Relaxed structures: F-43m SiC(110) on I-42d CuInS2(110)

6 cells of SiC(110) on 2 of CuInS2(110), with [1-1-1] along [1-10]; the film is strained by +4.2% and +3.2% in the plane and −0.9% along its normal. The learned potential PET-MAD placed the film on the substrate, for up to three pairs of terminations. DFT then relaxed up to 6 Å on each side of the interface, with the rest of the substrate held and the rest of the film rigid, and the same atoms of each slab alone.

The interface (72 C, 24 Cu, 24 In, 48 S and 72 Si atoms), relaxed in r2SCAN+rVV10:
240
Lattice="4.4591 6.3681 0 -9.0945 6.3681 0 0 0 53.76" pbc="T T F"
S 1.046 3.769 6.947
S -1.272 10.137 6.947
S -1.075 0.843 7.07
S -3.393 7.211 7.07
Cu -0.854 2.984 7.747
In -5.427 5.997 7.679
In 1.35 5.997 7.679
Cu -3.172 9.352 7.747
Cu -4.719 3.312 8.929
Cu 2.058 3.312 8.929
S -2.435 3.916 9.016
S -4.753 10.284 9.016
In -9.027 6.399 9.096
In -2.251 6.399 9.096
S -6.765 7.344 9.236
S 0.012 7.344 9.236
S -5.639 4.064 10.921
S 1.138 4.064 10.921
In -1.183 3.179 11.03
Cu -5.688 6.367 11.03
Cu 1.089 6.367 11.03
In -3.501 9.547 11.03
S -3.504 7.072 11.155
S 3.273 7.072 11.155
S -6.908 7.072 12.867
S -0.131 7.072 12.867
Cu 0 0 12.98
In -4.547 3.184 12.98
In 2.229 3.184 12.98
Cu -2.318 6.368 12.98
S -2.231 4.072 13.093
S -4.549 10.441 13.093
S -1.072 0.888 14.811
S -3.39 7.256 14.811
Cu -1.159 3.184 14.924
In -5.706 6.368 14.924
In 1.071 6.368 14.924
Cu -3.477 9.552 14.924
S 1.028 3.888 15.036
S -1.29 10.256 15.036
S -2.36 3.888 16.754
S -4.678 10.256 16.754
In 0 0 16.867
Cu -4.547 3.184 16.867
Cu 2.23 3.184 16.867
In -2.318 6.368 16.867
S -6.778 7.256 16.98
S -0.001 7.257 16.98
S -5.619 4.072 18.698
S 1.157 4.073 18.698
In -1.159 3.184 18.811
Cu -5.706 6.368 18.811
Cu 1.071 6.368 18.811
In -3.477 9.552 18.811
S -3.519 7.072 18.923
S 3.257 7.072 18.923
S -6.908 7.072 20.641
S -0.131 7.072 20.641
Cu 0 0 20.754
In -4.547 3.184 20.754
In 2.23 3.184 20.754
Cu -2.318 6.368 20.754
S -2.231 4.072 20.867
S -4.549 10.441 20.867
S -1.072 0.888 22.585
S -3.39 7.256 22.585
Cu -1.159 3.184 22.698
In -5.706 6.368 22.698
In 1.071 6.368 22.698
Cu -3.477 9.552 22.698
S 1.028 3.888 22.81
S -1.29 10.256 22.81
Cu -4.319 3.211 24.501
In -2.23 5.989 24.458
S -4.806 10.308 24.487
In 0.023 0.054 24.624
Cu 2.088 3.302 24.738
S -2.132 3.611 24.706
S -0.059 7.278 24.746
S -6.816 7.401 24.693
S -5.682 4.252 26.115
In -3.233 9.273 26.073
S -3.455 6.889 26.441
S 0.989 4.204 26.553
Cu -5.793 6.503 26.554
Cu 1.027 6.499 26.566
S 3.289 6.865 26.801
In -0.626 2.745 27.887
S -2.761 4.287 28.167
S -7.229 7.537 28.153
In -6.468 9.991 28.283
Cu -4.507 12.265 28.384
Cu -2.323 6.501 28.451
S -4.137 9.344 28.458
In -5.356 4.612 28.599
S 0.867 6.952 28.975
C -0.647 3.323 30.142
Si -2.529 3.58 30.178
C -5.255 6.368 30.198
C -2.27 7.46 30.18
Si -4.073 7.86 30.183
C 0.713 8.362 30.234
Si -1.148 8.96 30.188
C 2.253 4.371 30.304
Si 0.472 4.904 30.31
Si -7.059 6.857 30.255
C -3.856 11.865 30.283
Si 3.432 5.8 30.406
Si -0.263 2.192 31.649
C -2.988 4.749 31.639
C -4.539 9.043 31.648
Si -3.409 10.612 31.636
Si -4.856 5.298 31.69
Si -1.88 6.383 31.654
C 3.008 7.02 31.72
C -7.502 8.03 31.672
Si -6.391 9.571 31.704
C -1.53 10.1 31.701
C -0.005 5.894 31.786
Si 1.123 7.439 31.796
C -0.691 3.22 33.212
Si -2.583 3.729 33.213
C 2.311 4.292 33.234
Si 3.443 5.867 33.243
C -5.241 6.391 33.219
Si -7.118 6.915 33.212
C -2.263 7.443 33.219
Si -4.132 7.976 33.206
Si -1.154 9.04 33.224
C -3.782 11.701 33.203
Si 0.415 4.796 33.261
C 0.738 8.539 33.261
Si -0.304 2.15 34.742
C -2.974 4.806 34.738
Si -4.858 5.329 34.746
Si -1.863 6.39 34.748
C -7.519 7.994 34.738
C -4.518 9.056 34.738
Si -3.396 10.637 34.742
C 0.024 5.875 34.769
C 3.032 6.943 34.753
Si 1.143 7.454 34.766
Si -6.394 9.578 34.75
C -1.522 10.115 34.755
C -0.701 3.219 36.274
Si -2.583 3.738 36.275
C 2.301 4.281 36.274
Si 0.42 4.8 36.275
Si 3.422 5.861 36.275
C -5.249 6.403 36.274
Si -7.13 6.922 36.275
C -2.247 7.465 36.274
Si -4.128 7.984 36.275
C 0.756 8.526 36.274
Si -1.126 9.045 36.275
C -3.792 11.71 36.274
Si -0.309 2.146 37.798
C -2.975 4.811 37.798
Si -4.856 5.33 37.798
C 0.027 5.873 37.798
Si -1.854 6.391 37.798
C 3.029 6.934 37.798
Si 1.148 7.453 37.798
C -7.522 7.995 37.798
C -4.52 9.057 37.798
Si -6.401 9.576 37.798
C -1.518 10.118 37.798
Si -3.399 10.637 37.798
C -0.701 3.219 39.321
Si -2.583 3.738 39.322
C 2.301 4.281 39.321
Si 0.42 4.8 39.322
Si 3.422 5.861 39.322
C -5.249 6.403 39.321
Si -7.13 6.922 39.322
C -2.247 7.465 39.321
Si -4.128 7.984 39.322
C 0.756 8.526 39.321
Si -1.126 9.045 39.322
C -3.792 11.71 39.321
Si -0.309 2.146 40.845
C -2.975 4.811 40.845
Si -4.856 5.33 40.845
C 0.027 5.873 40.845
Si -1.854 6.391 40.845
C 3.029 6.934 40.845
Si 1.148 7.453 40.845
C -7.522 7.995 40.845
C -4.52 9.057 40.845
Si -6.401 9.576 40.845
C -1.518 10.118 40.845
Si -3.399 10.637 40.845
C -0.703 3.225 42.368
Si -2.583 3.742 42.368
C 2.299 4.286 42.368
Si 0.419 4.803 42.368
Si 3.421 5.865 42.368
C -5.25 6.409 42.368
Si -7.13 6.926 42.368
C -2.248 7.47 42.368
Si -4.128 7.987 42.368
C 0.754 8.531 42.368
Si -1.126 9.049 42.368
C -3.793 11.715 42.368
Si -0.308 2.144 43.869
C -2.972 4.807 43.891
Si -4.855 5.329 43.869
C 0.03 5.868 43.891
Si -1.853 6.39 43.869
C 3.032 6.93 43.891
Si 1.149 7.451 43.869
C -7.52 7.991 43.891
C -4.518 9.052 43.891
Si -6.4 9.574 43.869
C -1.516 10.114 43.891
Si -3.398 10.635 43.869
C -0.718 3.256 45.447
C 2.284 4.317 45.447
C -5.265 6.44 45.447
C -2.263 7.501 45.447
C 0.739 8.563 45.447
C -3.808 11.747 45.447
Si -2.587 3.738 45.464
Si 0.415 4.8 45.464
Si 3.417 5.861 45.464
Si -7.134 6.922 45.464
Si -4.132 7.984 45.464
Si -1.13 9.045 45.464
Si -0.232 1.935 46.659
Si -4.78 5.119 46.659
Si -1.777 6.181 46.659
Si 1.225 7.242 46.659
Si -6.325 9.365 46.659
Si -3.323 10.426 46.659
C -3.012 4.894 46.854
C -0.01 5.956 46.854
C 2.992 7.017 46.854
C -7.559 8.079 46.854
C -4.557 9.14 46.854
C -1.555 10.201 46.854

The strained slab of F-43m SiC(110) alone (72 C and 72 Si atoms), relaxed in r2SCAN+rVV10:
144
Lattice="4.4591 6.3681 0 -9.0945 6.3681 0 0 0 30.24" pbc="T T F"
C -0.741 3.311 6.808
C 2.261 4.372 6.807
C -5.287 6.496 6.807
C -2.285 7.556 6.808
C 0.718 8.615 6.808
C -3.831 11.8 6.81
Si -2.518 3.554 6.994
Si 0.485 4.615 6.993
Si 3.487 5.676 6.993
Si -7.064 6.736 6.994
Si -4.061 7.8 6.994
Si -1.058 8.86 6.993
Si -0.316 2.162 8.201
C -2.995 4.862 8.226
Si -4.864 5.345 8.199
C 0.006 5.922 8.226
Si -1.861 6.407 8.2
C 3.011 6.984 8.226
Si 1.142 7.466 8.201
C -7.543 8.044 8.225
C -4.543 9.106 8.228
Si -6.411 9.591 8.2
C -1.537 10.166 8.226
Si -3.406 10.651 8.203
C -0.702 3.219 9.784
Si -2.583 3.739 9.792
C 2.304 4.279 9.784
Si 0.421 4.798 9.791
Si 3.421 5.863 9.795
C -5.248 6.399 9.785
Si -7.13 6.922 9.792
C -2.246 7.461 9.785
Si -4.128 7.981 9.792
C 0.757 8.524 9.784
Si -1.126 9.042 9.792
C -3.791 11.708 9.787
Si -0.314 2.16 11.303
C -2.979 4.822 11.306
Si -4.86 5.343 11.305
C 0.023 5.883 11.304
Si -1.859 6.404 11.304
C 3.024 6.948 11.308
Si 1.142 7.466 11.304
C -7.526 8.007 11.306
C -4.525 9.066 11.305
Si -6.406 9.589 11.304
C -1.521 10.129 11.304
Si -3.404 10.648 11.305
C -0.703 3.226 12.834
Si -2.585 3.745 12.834
C 2.299 4.287 12.834
Si 0.418 4.806 12.834
Si 3.42 5.868 12.834
C -5.251 6.41 12.834
Si -7.132 6.929 12.834
C -2.249 7.472 12.834
Si -4.13 7.99 12.834
C 0.754 8.533 12.834
Si -1.127 9.052 12.834
C -3.794 11.717 12.834
Si -0.311 2.153 14.358
C -2.977 4.818 14.357
Si -4.858 5.337 14.358
C 0.025 5.88 14.357
Si -1.856 6.398 14.358
C 3.027 6.941 14.357
Si 1.146 7.46 14.358
C -7.524 8.002 14.357
C -4.522 9.064 14.357
Si -6.403 9.582 14.358
C -1.52 10.125 14.357
Si -3.401 10.644 14.358
C -0.703 3.226 15.881
Si -2.585 3.745 15.881
C 2.299 4.287 15.881
Si 0.418 4.806 15.881
Si 3.42 5.868 15.881
C -5.251 6.41 15.881
Si -7.132 6.929 15.881
C -2.249 7.472 15.881
Si -4.13 7.99 15.881
C 0.754 8.533 15.881
Si -1.127 9.052 15.881
C -3.794 11.717 15.881
Si -0.311 2.153 17.404
C -2.977 4.818 17.404
Si -4.858 5.337 17.404
C 0.025 5.88 17.404
Si -1.856 6.398 17.404
C 3.027 6.941 17.404
Si 1.146 7.46 17.404
C -7.524 8.002 17.404
C -4.522 9.064 17.404
Si -6.403 9.582 17.404
C -1.52 10.125 17.404
Si -3.401 10.644 17.404
C -0.705 3.231 18.927
Si -2.585 3.749 18.927
C 2.297 4.293 18.927
Si 0.417 4.81 18.927
Si 3.419 5.872 18.927
C -5.252 6.415 18.927
Si -7.132 6.933 18.927
C -2.25 7.477 18.927
Si -4.13 7.994 18.927
C 0.752 8.538 18.927
Si -1.128 9.056 18.927
C -3.795 11.722 18.927
Si -0.31 2.151 20.429
Si -4.857 5.335 20.429
Si -1.855 6.397 20.429
Si 1.147 7.458 20.429
Si -6.402 9.581 20.429
Si -3.4 10.642 20.429
C -2.974 4.814 20.45
C 0.028 5.875 20.45
C 3.03 6.936 20.45
C -7.522 7.998 20.45
C -4.52 9.059 20.45
C -1.518 10.12 20.45
C -0.72 3.263 22.006
Si -2.589 3.745 22.024
C 2.282 4.324 22.006
Si 0.413 4.806 22.024
Si 3.415 5.868 22.024
C -5.267 6.447 22.006
Si -7.136 6.929 22.024
C -2.265 7.508 22.006
Si -4.134 7.99 22.024
C 0.737 8.569 22.006
Si -1.132 9.052 22.024
C -3.81 11.753 22.006
Si -0.234 1.942 23.219
Si -4.782 5.126 23.219
Si -1.779 6.188 23.219
Si 1.223 7.249 23.219
Si -6.327 9.372 23.219
Si -3.325 10.433 23.219
C -3.014 4.901 23.414
C -0.012 5.963 23.414
C 2.99 7.024 23.414
C -7.561 8.085 23.414
C -4.559 9.147 23.414
C -1.557 10.208 23.414
